Trigonal BaZn7O8 from first principles

BaZn7O8 was modelled from CaZn7O8 (P3m1; itself a constructed crystal) by replacing Ca by Pb, then replacing Pb by Ba.

How was it computed?
We optimised the atoms and lattice with plane-wave r2SCAN in VASP, keeping the symmetry. We then ran the hybrid HSE06 (VASP) on the result. For comparison we relaxed it with PBEsol (VASP) and the machine-learned potential MACE-MPA-0.

Computing times, on virtual CPUs of a shared Intel Xeon server
Method | k-points | One run
r2SCAN (VASP) | 5×5×5 | not given
r2SCAN (GPAW) | 5×5×5 | 28 min on 8 CPUs
PBEsol (VASP) | 5×5×5 | not given
MN15-L (VASP) | 5×5×5 | not given
LAK (VASP) | 5×5×5 | not given
DD-r2SCANH (VASP) | 3×3×3 | not given
HSE06 (VASP) | 3×3×3 | not given
MACE-MPA-0 | n/a | under 1 s on 1 CPU
One run is the wall time to compute the 16-atom cell from scratch, at fixed geometry with those k-points, plus any analysis of its bands, orbitals and charges, which differs between methods. One run of DD-r2SCANH (VASP) leaves out the run for its permittivity. Semilocal runs correct the energies, forces and stresses of HSE06 (VASP) for a coarse k-mesh, and a single run's time leaves them out.

The HSE06 k-mesh is coarse, which can put its gap about 0.05 eV off.

Where are the atoms?
data_BaZn7O8
_symmetry_space_group_name_H-M 'P3m1'
_symmetry_Int_Tables_number 156
_cell_length_a 6.686
_cell_length_b 6.686
_cell_length_c 5.426
_cell_angle_alpha 90
_cell_angle_beta 90
_cell_angle_gamma 120
loop_
_atom_site_label
_atom_site_fract_x
_atom_site_fract_y
_atom_site_fract_z
O1 0 0 0.4828
O2 0.3333 0.6667 0.8701
O3 0.0037 0.5019 0.3635
O4 0.3845 0.1923 0.8564
Ba1 0 0 0.0182
Zn1 0.3333 0.6667 0.4922
Zn2 0.5005 0.001 0.9915
Zn3 0.3492 0.1746 0.5026

Ba has 4 O at 2.39 to 2.52 Å; Zn has 4 O at 1.93 to 2.05 Å.

What does the calculation predict?
Property | r2SCAN | HSE06 | PBEsol | MACE-MPA-0
Band gap (eV) | 1.32 | 2.47 | 0.80 | n/a
Formation energy (eV/atom) | −1.714 | n/a | −1.557 | −1.617
Volume per atom (Å³) | 13.13 | n/a | 13.04 | 13.88
Bulk modulus (GPa) | n/a | n/a | n/a | 105
Harmonic-mean electron mass (m_e) | 0.217 | 0.259 | 0.168 | n/a

In r2SCAN the gap is indirect; the valence edge is mainly O p; the conduction edge is mainly Zn s and O s.

What is known of its stability?
At 0 K, MACE-MPA-0 finds no imaginary vibration at the zone centre.